Relaxed structures from a DFT study of interstitial H in amorphous InGaZnO4 (cooled at 270 K/ps)

They can include metastable forms and reference structures, such as a clean host or a free molecule. Learned potentials proposed many of the starting structures, and made any amorphous part.

A periodic cell (Ga24HIn24O96Zn24, charge +1), relaxed in HSE06:
169
Lattice="12.9061 0 0 0 12.9061 0 0 0 12.9061" pbc="T T T"
O 4.234 4.259 0.015
Zn 2.669 3.215 0.077
Zn 5.535 2.897 0.291
O 2.58 7.093 0.26
O 4.138 1.599 0.587
O 6.198 12.119 0.622
Ga 10.636 10.356 0.728
O 9.995 4.204 0.797
Zn 6.956 7.441 0.752
O 11.298 12.03 0.854
O 7.335 2.705 1.043
O 12.083 6.09 1.061
Zn 10.417 2.277 1.238
In 1.19 5.901 1.207
O 8.879 10.428 1.28
In 7.942 4.625 1.448
O 11.579 8.989 1.45
Zn 0.789 2.158 1.616
O 5.049 7.293 1.577
In 3.152 8.541 1.674
O 1.501 10.085 1.658
O 1.782 4.008 1.841
O 9.494 0.791 2.15
O 3.946 12.22 2.195
O 11.985 1.707 2.283
O 8.173 7.59 2.325
Ga 4.114 1.254 2.441
Zn 7.695 1.281 2.396
Zn 10.956 5.24 2.355
In 1.874 12.029 2.509
Ga 8.245 9.417 2.633
Zn 5.872 11.848 2.562
Ga 11.154 12.904 2.568
O 2.149 1.229 2.703
O 1.491 7.489 2.816
O 6.526 10.053 2.942
In 0.078 9.071 2.987
O 4.261 3.011 3.134
O 6.547 5.203 3.125
O 12.674 11.758 3.126
O 5.918 0.813 3.22
O 9.127 4.997 3.225
Ga 5.103 6.42 3.227
Ga 2.798 4.103 3.43
O 3.798 8.784 3.681
Zn 5.937 3.472 3.922
O 12.126 4.876 3.861
O 3.522 5.784 3.851
Ga 7.874 6.523 3.856
O 7.732 2.517 4.007
O 11.649 7.709 3.955
O 9.394 9.817 4.03
Ga 5.526 9.158 4.2
O 6.2 7.447 4.346
Ga 9.05 3.65 4.599
O 2.036 12.226 4.605
O 10.587 12.474 4.613
Zn 1.931 1.45 4.744
O 1.725 3.388 4.69
Ga 12.358 6.322 4.931
In 2.437 7.665 4.876
Ga 10.255 8.418 4.89
O 7.563 12.243 4.852
In 12.543 3.199 5.016
O 0.84 9.261 5.038
O 10.532 2.741 5.079
O 9.059 7.075 5.123
Ga 9.179 11.363 5.098
In 12.772 12.245 5.136
Ga 6.846 1.152 5.189
O 0.12 1.282 5.723
O 5.376 10.223 5.671
O 5.812 2.785 5.751
O 1.09 6.333 5.799
Zn 10.085 1.087 5.892
In 3.581 12.15 5.913
O 8.464 4.61 6.047
O 5.445 0.115 6.138
O 11.02 9.253 6.35
Ga 6.676 11.425 6.383
O 11.366 6.25 6.487
O 2.734 1.182 6.603
O 8.153 1.415 6.562
Ga 12.853 9.656 6.608
O 8.428 10.607 6.639
Ga 9.566 5.921 6.724
Zn 4.46 1.977 6.77
O 3.315 7.873 6.903
O 0.199 3.728 7.038
Zn 6.764 4.007 6.95
O 5.951 5.733 6.998
O 12.774 11.446 7.013
Ga 1.299 5.173 7.243
O 2.907 10.806 7.21
O 10.16 12.839 7.499
In 4.572 9.558 7.601
O 3.013 4.769 7.671
O 8.919 7.34 7.722
Zn 7.104 6.943 7.849
In 1.159 1.82 7.897
In 9.607 9.365 7.932
In 4.362 6.33 8.107
Zn 12.046 7.101 8.105
O 5.893 11.095 8.072
Ga 8.665 0.74 8.199
O 0.386 8.82 8.215
O 10.054 4.868 8.45
Zn 2.232 8.52 8.49
O 4.396 2.309 8.644
Zn 11.808 3.905 8.569
O 5.651 8.079 8.571
O 12.148 1.859 8.71
In 11.854 12.583 8.675
O 0.39 5.778 8.808
O 7.094 3.549 8.85
Zn 2.339 11.43 8.939
Ga 8.882 3.684 9.214
Ga 3.448 3.759 9.219
O 7.25 0.211 9.262
O 9.41 1.962 9.348
O 10.914 8.066 9.28
O 10.918 10.737 9.312
O 1.203 12.876 9.278
O 3.273 9.859 9.542
O 1.808 3.043 9.591
O 2.878 7.061 9.697
O 8.415 9.479 9.652
In 5.945 1.745 9.774
Zn 9.521 6.79 9.822
Ga 6.045 11.754 9.752
O 4.646 4.973 9.93
O 7.557 6.489 9.9
In 12.351 9.397 10.21
H 3.648 7.287 10.326
Zn 11.002 1.915 10.49
In 6.758 8.361 10.463
Ga 9.618 10.407 10.637
O 4.909 0.013 10.689
In 6.627 4.839 10.748
In 1.208 6.293 10.685
O 11.634 3.796 10.794
O 11.737 0.118 10.862
O 5.989 10.375 10.944
Zn 0.598 3.344 11.128
O 8.759 4.112 11.051
Zn 4.182 9.436 11.178
O 0.735 10.721 11.249
O 4.867 7.596 11.251
In 0.827 0.127 11.397
O 6.422 2.787 11.437
O 0.165 7.862 11.429
O 10.242 6.407 11.63
O 8.858 11.738 11.586
Ga 10.357 4.618 11.893
O 10.735 9.578 11.898
Zn 8.208 2.405 12.096
O 1.386 4.86 12.078
O 9.97 1.795 12.28
Zn 10.306 12.825 12.3
O 7.493 8.7 12.402
O 1.102 2.009 12.49
In 4.434 6.22 12.7
In 11.445 7.624 12.737
Ga 1.772 10.486 12.72
In 7.363 10.732 12.668
In 4.32 12.537 12.749
O 2.174 12.317 12.84
O 6.803 5.605 12.877
O 3.516 9.908 12.894

A periodic cell (Ga24HIn24O96Zn24, charge +1), relaxed in r2SCAN:
169
Lattice="12.9061 0 0 0 12.9061 0 0 0 12.9061" pbc="T T T"
O 2.43 6.972 0.043
Zn 2.777 3.164 0.216
Zn 5.59 2.944 0.347
O 4.256 4.308 0.438
O 4.155 1.633 0.581
Zn 6.74 7.497 0.577
O 6.263 12.245 0.588
Ga 10.707 10.37 0.737
O 10.022 4.19 0.821
O 12.113 5.975 0.961
O 11.366 12.048 0.977
O 7.384 2.7 1.065
Zn 10.379 2.283 1.272
O 1.53 10.124 1.301
In 7.953 4.66 1.438
In 1.186 6.002 1.426
O 4.919 7.247 1.426
In 3.181 8.582 1.381
O 8.974 10.532 1.359
O 11.548 8.934 1.456
Zn 0.721 2.122 1.621
O 1.703 4.028 1.833
O 3.923 12.15 1.981
O 9.398 0.837 2.153
O 8.077 7.538 2.241
Zn 10.962 5.199 2.338
Ga 4.086 1.21 2.419
Zn 7.583 1.267 2.421
O 11.95 1.673 2.409
Ga 8.218 9.356 2.524
Zn 5.856 11.831 2.491
In 1.911 11.893 2.493
Ga 10.993 0.013 2.626
O 2.111 1.134 2.64
O 1.492 7.614 2.724
O 6.515 10.053 2.863
In 0.065 9.192 2.966
O 6.488 5.169 3.114
Ga 5.038 6.39 3.053
O 5.812 0.755 3.207
O 4.209 2.95 3.186
O 9.117 4.959 3.237
O 12.786 11.414 3.164
Ga 2.77 4.074 3.398
O 3.721 8.901 3.482
O 3.441 5.796 3.737
O 12.202 4.872 3.798
Ga 7.769 6.53 3.809
O 11.664 7.688 3.913
O 9.368 9.778 3.939
Zn 5.874 3.467 3.971
O 7.64 2.48 4.059
Ga 5.435 9.181 4.09
O 6.071 7.446 4.246
O 10.609 12.46 4.52
Ga 8.991 3.617 4.604
O 2.135 12.198 4.604
Zn 2.017 1.388 4.721
O 1.731 3.312 4.665
In 2.488 7.657 4.745
Ga 10.206 8.367 4.79
O 7.574 12.285 4.811
In 12.533 3.141 4.941
Ga 12.367 6.311 4.915
O 0.865 9.201 5.027
Ga 9.168 11.332 4.995
O 10.497 2.715 5.097
O 8.987 7.048 5.064
In 12.832 12.19 5.08
Ga 6.8 1.163 5.298
O 5.295 10.258 5.586
O 0.149 1.232 5.686
O 5.734 2.781 5.827
O 1.115 6.332 5.788
Zn 10.058 1.08 5.97
O 8.368 4.585 6.045
In 3.56 12.019 6.067
O 5.439 0.074 6.222
O 10.931 9.184 6.276
Ga 6.683 11.408 6.305
O 11.315 6.155 6.425
Ga 12.733 9.608 6.5
O 8.427 10.556 6.521
O 2.777 1.117 6.612
O 8.134 1.426 6.626
Ga 9.492 5.907 6.658
O 3.487 7.803 6.702
Zn 4.388 2.064 6.94
O 12.679 11.384 6.931
O 0.251 3.692 6.991
Zn 6.686 4.018 7.014
O 5.822 5.704 7.191
Ga 1.275 5.191 7.263
O 2.783 10.533 7.297
O 10.102 12.785 7.511
In 4.67 9.488 7.593
O 8.868 7.316 7.673
In 1.102 1.745 7.787
Zn 2.124 8.51 7.837
Zn 7.076 6.879 7.93
In 9.545 9.35 7.889
Zn 11.953 7.032 8.043
O 6.078 10.953 8
O 2.863 4.861 8.087
O 0.288 8.708 8.057
Ga 8.573 0.642 8.257
O 10.04 4.827 8.438
In 4.319 6.374 8.415
Zn 11.81 3.915 8.498
O 12.05 1.878 8.614
In 11.867 12.552 8.649
O 5.686 8.075 8.71
O 4.346 2.583 8.786
O 0.282 5.734 8.799
O 7.103 3.565 8.894
O 1.169 12.779 9.013
Zn 2.305 11.227 9.146
O 7.07 0.158 9.21
Ga 8.908 3.598 9.208
O 10.861 8.042 9.221
O 10.975 10.719 9.278
O 9.347 1.85 9.437
O 2.821 7.638 9.515
Ga 3.216 3.813 9.648
O 4.022 10.455 9.615
Ga 5.632 11.696 9.618
O 8.451 9.55 9.671
In 5.922 1.782 9.787
O 1.748 2.514 9.761
Zn 9.57 6.709 9.799
O 7.63 6.509 9.926
In 12.388 9.31 10.084
O 4.655 5.082 10.269
Zn 11.045 1.92 10.449
In 1.383 6.501 10.518
O 4.789 0.12 10.636
In 6.889 8.402 10.556
Ga 9.707 10.441 10.631
O 1.175 10.379 10.689
O 11.685 3.816 10.828
In 6.755 4.839 10.807
Zn 3.79 8.883 10.774
O 12 0.207 10.864
In 1.164 0.69 11.01
O 6.194 10.556 11.047
Zn 0.623 3.545 11.13
O 8.826 4.047 11.052
O 2.183 4.712 11.135
O 0.088 7.776 11.367
O 6.454 2.77 11.493
O 5.142 7.699 11.518
H 5.371 10.356 11.535
O 10.196 6.392 11.647
O 9.1 11.84 11.6
Ga 10.387 4.606 11.922
O 10.855 9.63 11.889
Zn 8.258 2.322 12.105
O 10.064 1.794 12.291
In 4.268 6.043 12.343
Zn 10.631 12.864 12.283
Ga 1.888 10.59 12.374
O 2.221 12.414 12.38
O 7.643 8.839 12.496
O 3.594 9.851 12.534
O 1.132 2.255 12.569
In 11.432 7.603 12.726
In 7.585 10.929 12.719
In 4.346 12.593 12.672
O 6.879 5.609 12.85

A periodic cell (Ga24HIn24O96Zn24, charge +1), relaxed in HSE06:
169
Lattice="12.9061 0 0 0 12.9061 0 0 0 12.9061" pbc="T T T"
O 2.432 6.976 0.085
Zn 5.587 2.968 0.322
Zn 2.779 3.148 0.25
O 4.245 4.319 0.392
O 4.167 1.637 0.583
Zn 6.725 7.479 0.569
O 6.247 12.202 0.564
O 10.02 4.206 0.81
Ga 10.705 10.349 0.756
O 12.133 5.985 0.974
O 11.323 12.037 1.025
O 7.373 2.725 1.057
Zn 10.367 2.298 1.249
O 1.567 10.128 1.291
In 7.955 4.667 1.441
In 1.195 6.004 1.441
O 4.913 7.244 1.432
In 3.189 8.579 1.38
O 11.585 8.927 1.448
O 8.967 10.49 1.355
Zn 0.717 2.089 1.624
O 1.707 4.034 1.839
O 3.911 12.149 1.954
O 9.352 0.878 2.142
O 8.063 7.533 2.248
Zn 10.966 5.199 2.337
Ga 4.08 1.2 2.413
Zn 7.541 1.3 2.423
O 11.925 1.666 2.377
Ga 8.2 9.345 2.536
Zn 5.833 11.814 2.464
In 1.941 11.856 2.532
Ga 10.915 0.055 2.622
O 2.108 1.107 2.636
O 1.49 7.605 2.743
O 6.509 10.05 2.884
In 0.075 9.168 2.984
O 6.482 5.165 3.119
Ga 5.035 6.388 3.053
O 5.793 0.74 3.186
O 4.194 2.939 3.191
O 9.108 4.941 3.23
O 12.866 11.331 3.201
Ga 2.765 4.071 3.404
O 3.723 8.886 3.485
O 3.446 5.787 3.743
O 12.184 4.864 3.815
Ga 7.757 6.526 3.808
O 11.658 7.692 3.923
Zn 5.857 3.461 3.983
O 9.35 9.765 3.951
O 7.622 2.476 4.08
Ga 5.431 9.169 4.103
O 6.067 7.437 4.245
O 10.608 12.444 4.487
Ga 8.984 3.611 4.603
O 2.164 12.213 4.627
Zn 2.005 1.39 4.723
O 1.714 3.309 4.655
In 2.492 7.651 4.751
Ga 10.197 8.359 4.798
O 7.583 12.295 4.837
Ga 12.366 6.312 4.91
In 12.526 3.144 4.957
Ga 9.164 11.324 4.992
O 10.494 2.708 5.082
O 8.985 7.035 5.053
O 0.866 9.157 5.058
In 12.838 12.188 5.064
Ga 6.804 1.168 5.333
O 5.32 10.231 5.604
O 0.137 1.224 5.661
O 5.729 2.781 5.845
O 1.117 6.311 5.772
Zn 10.061 1.082 5.974
O 8.379 4.581 6.046
In 3.556 12.054 6.105
O 5.437 0.063 6.215
O 10.924 9.168 6.286
Ga 6.686 11.4 6.303
O 11.309 6.16 6.413
Ga 12.721 9.606 6.501
O 8.442 10.562 6.529
O 2.766 1.14 6.632
O 8.145 1.434 6.636
Ga 9.493 5.906 6.658
O 3.492 7.819 6.697
O 12.658 11.385 6.905
Zn 4.362 2.111 6.955
O 0.258 3.675 6.99
Zn 6.691 4.036 7.016
Ga 1.274 5.179 7.241
O 5.818 5.716 7.202
O 2.808 10.556 7.311
O 10.112 12.802 7.526
In 4.681 9.503 7.599
O 8.862 7.318 7.659
In 1.099 1.742 7.805
Zn 2.129 8.537 7.821
Zn 7.07 6.893 7.946
In 9.536 9.34 7.889
Zn 11.943 7.049 8.022
O 6.085 10.966 8.001
O 2.856 4.874 8.082
O 0.291 8.719 8.06
Ga 8.586 0.662 8.265
O 10.044 4.826 8.431
In 4.312 6.387 8.402
Zn 11.808 3.909 8.495
O 12.062 1.869 8.616
O 5.676 8.087 8.714
In 11.87 12.55 8.651
O 4.349 2.596 8.806
O 0.268 5.733 8.757
O 7.106 3.584 8.898
O 1.159 12.777 9.016
O 7.078 0.184 9.202
Ga 8.905 3.618 9.212
O 10.862 8.056 9.213
Zn 2.308 11.225 9.173
O 10.994 10.725 9.297
O 9.357 1.877 9.428
O 2.819 7.638 9.494
Ga 3.214 3.831 9.645
O 4.038 10.465 9.619
Ga 5.651 11.705 9.618
O 8.471 9.526 9.681
In 5.929 1.794 9.783
O 1.755 2.513 9.767
Zn 9.569 6.737 9.821
O 7.63 6.52 9.936
In 12.396 9.31 10.08
O 4.652 5.095 10.258
In 1.359 6.501 10.434
Zn 11.042 1.924 10.459
O 4.823 0.131 10.634
In 6.881 8.405 10.557
Ga 9.726 10.418 10.638
O 1.182 10.359 10.697
O 11.693 3.816 10.842
In 6.747 4.855 10.808
Zn 3.799 8.88 10.764
O 12.007 0.219 10.873
In 1.16 0.696 11.003
O 6.21 10.558 11.034
Zn 0.635 3.545 11.148
O 8.827 4.067 11.05
O 2.166 4.749 11.098
O 0.093 7.757 11.331
O 6.457 2.788 11.475
O 5.14 7.675 11.504
H 5.391 10.369 11.522
O 9.115 11.803 11.617
O 10.23 6.404 11.651
Ga 10.389 4.619 11.915
O 10.871 9.62 11.902
Zn 8.255 2.348 12.105
O 10.051 1.78 12.285
In 4.22 6.05 12.314
O 2.26 12.408 12.307
Zn 10.636 12.853 12.294
Ga 1.918 10.589 12.371
O 7.61 8.836 12.49
O 3.602 9.824 12.53
O 1.14 2.245 12.571
In 11.477 7.6 12.724
In 7.591 10.911 12.715
In 4.356 12.615 12.655
O 6.9 5.596 12.849

A periodic cell (Ga24HIn24O96Zn24, charge +1), relaxed in r2SCAN:
169
Lattice="12.9061 0 0 0 12.9061 0 0 0 12.9061" pbc="T T T"
O 4.171 4.281 0
O 6.873 5.564 0.004
Zn 2.842 2.968 0.204
O 2.602 7.18 0.283
Zn 5.58 3.053 0.385
Zn 6.317 7.401 0.41
O 4.297 1.496 0.663
Ga 10.69 10.44 0.721
O 6.15 12.039 0.7
O 11.344 12.128 0.84
O 10.072 4.276 0.875
O 7.392 2.832 1.099
O 12.16 6.148 1.079
In 1.282 5.93 1.223
Zn 10.482 2.367 1.312
O 8.941 10.465 1.302
In 8.027 4.806 1.5
O 11.612 9.056 1.458
O 1.589 10.102 1.631
Zn 0.826 2.186 1.685
In 3.259 8.582 1.679
O 1.804 3.99 1.85
O 5.067 7.528 1.909
O 9.549 0.868 2.165
O 8.238 7.415 2.333
Zn 7.767 1.412 2.393
Zn 11.005 5.306 2.379
Ga 4.215 1.191 2.526
O 12.043 1.764 2.464
Ga 8.325 9.225 2.484
In 1.844 12.049 2.459
Ga 11.165 0.011 2.584
O 2.234 1.174 2.639
Zn 6.135 11.84 2.655
O 4.056 12.088 2.833
O 1.605 7.551 2.869
O 6.644 9.958 2.888
In 0.13 9.097 2.981
O 4.318 2.997 3.106
O 12.649 11.667 3.085
O 6.031 0.851 3.175
O 6.574 5.125 3.18
O 9.199 5.001 3.33
Ga 5.123 6.288 3.255
Ga 2.825 4.034 3.451
O 12.241 4.842 3.797
O 3.763 9.188 3.844
O 3.515 5.735 3.909
Ga 7.883 6.498 3.917
O 11.709 7.681 3.944
O 9.449 9.744 3.937
Zn 5.957 3.43 3.999
O 7.753 2.503 4.087
Ga 5.631 9.004 4.077
O 6.176 7.315 4.476
O 1.978 12.173 4.641
O 10.574 12.443 4.568
O 1.784 3.182 4.662
Ga 9.034 3.669 4.68
O 7.526 12.146 4.675
In 12.55 3.043 4.802
Zn 1.976 1.27 4.932
Ga 12.37 6.259 4.919
In 2.49 7.707 4.904
Ga 10.303 8.397 4.867
Ga 9.149 11.294 4.937
In 3.908 11.408 4.866
Ga 6.817 1.085 5.145
O 0.892 9.321 5.053
In 12.724 12.138 5.108
O 10.52 2.78 5.196
O 9.051 7.119 5.178
O 5.523 10.076 5.622
O 0.028 1.181 5.675
O 5.729 2.641 5.803
O 1.09 6.381 5.798
Zn 10.104 1.055 5.863
O 5.357 12.854 5.907
O 8.327 4.638 6.084
O 11.059 9.269 6.344
Ga 6.719 11.396 6.328
O 11.303 6.218 6.433
O 8.142 1.213 6.521
Ga 12.893 9.595 6.627
O 8.48 10.646 6.572
Ga 9.478 5.952 6.717
Zn 4.403 1.582 6.763
O 2.541 1.063 6.871
O 0.194 3.725 6.854
O 3.29 7.964 6.949
Zn 6.577 3.951 6.997
O 3.398 11.218 6.993
O 0.108 11.415 7.05
Ga 1.286 5.163 7.171
O 5.796 5.675 7.177
H 4.127 11.795 7.3
O 10.249 12.866 7.495
O 2.969 4.77 7.699
In 4.647 9.488 7.674
Zn 1.895 12.157 7.693
O 8.856 7.363 7.758
Zn 7.065 6.816 7.935
In 9.582 9.387 7.919
In 1.055 2.043 7.976
Zn 11.963 7.162 7.995
O 5.944 11.1 8.026
Ga 8.716 0.723 8.202
O 0.399 8.765 8.231
Zn 11.716 4.003 8.326
In 4.231 6.402 8.297
O 9.991 4.917 8.456
O 4.502 2.317 8.56
O 0.146 5.658 8.643
O 12.035 2.09 8.741
O 5.693 8.024 8.701
Zn 2.217 8.518 8.757
In 11.832 12.717 8.777
O 7.083 3.564 8.89
O 1.042 0.077 9.2
Ga 3.485 3.696 9.17
O 10.898 8.11 9.248
O 7.306 0.187 9.253
Ga 8.868 3.693 9.253
O 10.935 10.816 9.316
O 9.405 1.963 9.388
O 3.438 9.794 9.431
O 8.412 9.597 9.649
O 1.852 3.06 9.685
Ga 6.119 11.72 9.735
In 6.038 1.781 9.777
Zn 9.566 6.76 9.806
O 2.699 6.921 9.814
O 7.612 6.462 9.944
O 4.595 4.928 10.067
In 12.349 9.468 10.207
Zn 11.049 2.095 10.547
In 0.829 6.243 10.492
In 6.872 8.365 10.529
O 4.99 0.043 10.615
Ga 9.627 10.51 10.646
O 11.76 0.253 10.915
In 6.667 4.874 10.908
O 11.775 3.91 10.989
O 6.025 10.379 10.968
O 8.831 4.127 11.09
Zn 4.2 9.215 11.079
Zn 0.721 3.39 11.27
O 0.715 10.785 11.32
In 0.884 0.101 11.39
O 0.132 7.915 11.407
O 6.448 2.781 11.504
O 10.292 6.454 11.62
O 5.12 7.53 11.596
O 8.856 11.816 11.632
In 3.671 5.998 11.797
O 10.746 9.654 11.893
Ga 10.409 4.674 11.969
O 1.566 5.035 11.969
Zn 8.24 2.468 12.185
Zn 10.306 0.016 12.308
O 10.028 1.898 12.345
O 7.55 8.66 12.524
O 1.186 1.99 12.558
In 4.427 12.504 12.578
Ga 1.875 10.476 12.679
In 7.383 10.702 12.71
In 11.448 7.683 12.77
O 3.62 9.922 12.796
O 2.293 12.322 12.884

A periodic cell (Ga24HIn24O96Zn24, charge +1), relaxed in HSE06:
169
Lattice="12.9061 0 0 0 12.9061 0 0 0 12.9061" pbc="T T T"
O 6.885 5.539 0.003
Zn 2.845 2.963 0.202
O 2.598 7.111 0.292
Zn 5.59 3.073 0.362
Zn 6.318 7.381 0.391
O 4.317 1.513 0.672
Ga 10.665 10.407 0.725
O 6.102 11.998 0.658
O 10.06 4.268 0.873
O 11.309 12.089 0.852
O 7.39 2.831 1.099
O 12.161 6.138 1.072
In 1.269 5.887 1.205
Zn 10.474 2.348 1.296
O 8.914 10.434 1.292
O 11.621 9.041 1.45
In 8.021 4.791 1.508
O 1.583 10.141 1.647
Zn 0.835 2.137 1.665
In 3.242 8.529 1.668
O 1.809 3.966 1.835
O 5.059 7.496 1.877
O 9.544 0.859 2.181
O 8.23 7.431 2.342
Zn 7.763 1.41 2.401
O 12.038 1.742 2.399
Zn 11.004 5.295 2.377
Ga 4.218 1.181 2.526
Ga 8.298 9.235 2.506
Ga 11.168 0.014 2.566
O 2.242 1.12 2.608
Zn 6.074 11.818 2.604
In 1.852 12.005 2.57
O 1.588 7.534 2.848
O 6.627 9.97 2.92
O 4.046 12.078 2.904
In 0.134 9.064 2.965
O 4.303 2.969 3.133
O 12.649 11.707 3.114
O 6.033 0.82 3.167
O 6.568 5.131 3.186
Ga 5.12 6.298 3.249
O 9.183 4.997 3.319
Ga 2.822 4.029 3.436
O 12.228 4.856 3.814
O 3.749 9.102 3.819
O 3.517 5.721 3.888
Ga 7.875 6.509 3.909
O 11.701 7.693 3.949
Zn 5.945 3.432 4.003
O 9.43 9.751 3.951
O 7.742 2.504 4.09
Ga 5.595 9.013 4.088
O 6.173 7.33 4.461
O 1.758 3.183 4.627
O 10.56 12.439 4.586
Ga 9.026 3.673 4.674
O 1.984 12.187 4.712
In 12.547 3.087 4.85
O 7.537 12.165 4.753
Ga 12.371 6.28 4.92
In 2.483 7.708 4.894
Ga 10.292 8.402 4.866
Zn 1.943 1.292 4.958
O 0.88 9.297 5.037
Ga 9.151 11.291 4.965
In 3.949 11.526 4.951
In 12.684 12.169 5.119
Ga 6.832 1.098 5.173
O 10.52 2.792 5.167
O 9.058 7.109 5.165
O 5.484 10.107 5.618
O 0.005 1.203 5.66
O 5.739 2.653 5.81
O 1.097 6.38 5.792
Zn 10.107 1.071 5.851
O 5.367 12.889 5.946
O 8.349 4.64 6.088
O 11.053 9.263 6.345
Ga 6.729 11.38 6.343
O 11.313 6.229 6.436
O 8.167 1.267 6.531
Ga 12.886 9.595 6.609
O 8.483 10.62 6.589
Ga 9.492 5.955 6.713
Zn 4.405 1.615 6.786
O 2.529 1.106 6.884
O 0.216 3.733 6.879
O 3.296 7.969 6.947
Zn 6.594 3.971 6.993
O 3.414 11.255 7.045
O 0.097 11.411 7.021
Ga 1.292 5.182 7.181
O 5.798 5.687 7.184
H 4.138 11.798 7.405
O 10.266 12.888 7.502
Zn 1.864 12.182 7.645
O 2.972 4.792 7.713
O 8.862 7.36 7.744
In 4.634 9.493 7.685
Zn 7.068 6.829 7.94
In 9.586 9.368 7.923
In 1.062 2.058 8.015
Zn 11.968 7.173 8.003
O 5.944 11.095 8.024
Ga 8.738 0.748 8.196
O 0.392 8.781 8.222
In 4.242 6.413 8.294
Zn 11.736 4.015 8.364
O 10.005 4.924 8.459
O 4.52 2.341 8.575
O 0.161 5.676 8.655
O 5.694 8.036 8.691
Zn 2.214 8.509 8.731
O 12.049 2.099 8.759
In 11.822 12.727 8.796
O 7.103 3.578 8.887
O 1.023 0.074 9.183
O 7.323 0.196 9.224
Ga 3.499 3.716 9.174
O 10.895 8.122 9.249
Ga 8.882 3.709 9.256
O 10.943 10.821 9.333
O 9.413 1.982 9.385
O 3.434 9.777 9.427
O 8.419 9.58 9.646
In 6.078 1.801 9.747
O 1.875 3.066 9.688
Ga 6.148 11.728 9.722
Zn 9.568 6.769 9.82
O 2.712 6.924 9.806
O 7.612 6.473 9.948
O 4.607 4.941 10.066
In 12.348 9.474 10.212
In 0.862 6.258 10.491
In 6.86 8.371 10.517
O 5.031 0.076 10.566
Zn 11.039 2.09 10.566
Ga 9.63 10.484 10.646
O 11.777 0.256 10.921
In 6.676 4.885 10.902
O 6.025 10.39 10.948
O 11.766 3.895 11.008
O 8.836 4.136 11.089
Zn 4.185 9.191 11.079
Zn 0.719 3.379 11.27
O 0.691 10.776 11.349
In 0.903 0.081 11.357
O 0.122 7.908 11.384
O 6.454 2.792 11.479
O 10.305 6.453 11.629
O 5.128 7.504 11.572
O 8.856 11.784 11.632
In 3.682 5.988 11.798
O 1.558 5.025 11.945
O 10.739 9.631 11.897
Ga 10.409 4.678 11.976
Zn 8.238 2.485 12.185
O 10.007 1.868 12.343
Zn 10.312 12.898 12.303
O 1.204 1.965 12.534
O 7.524 8.661 12.499
In 4.459 12.601 12.508
Ga 1.889 10.49 12.685
In 7.374 10.69 12.692
O 2.387 12.311 12.731
In 11.467 7.675 12.763
O 3.559 9.789 12.807
O 4.169 4.275 12.882
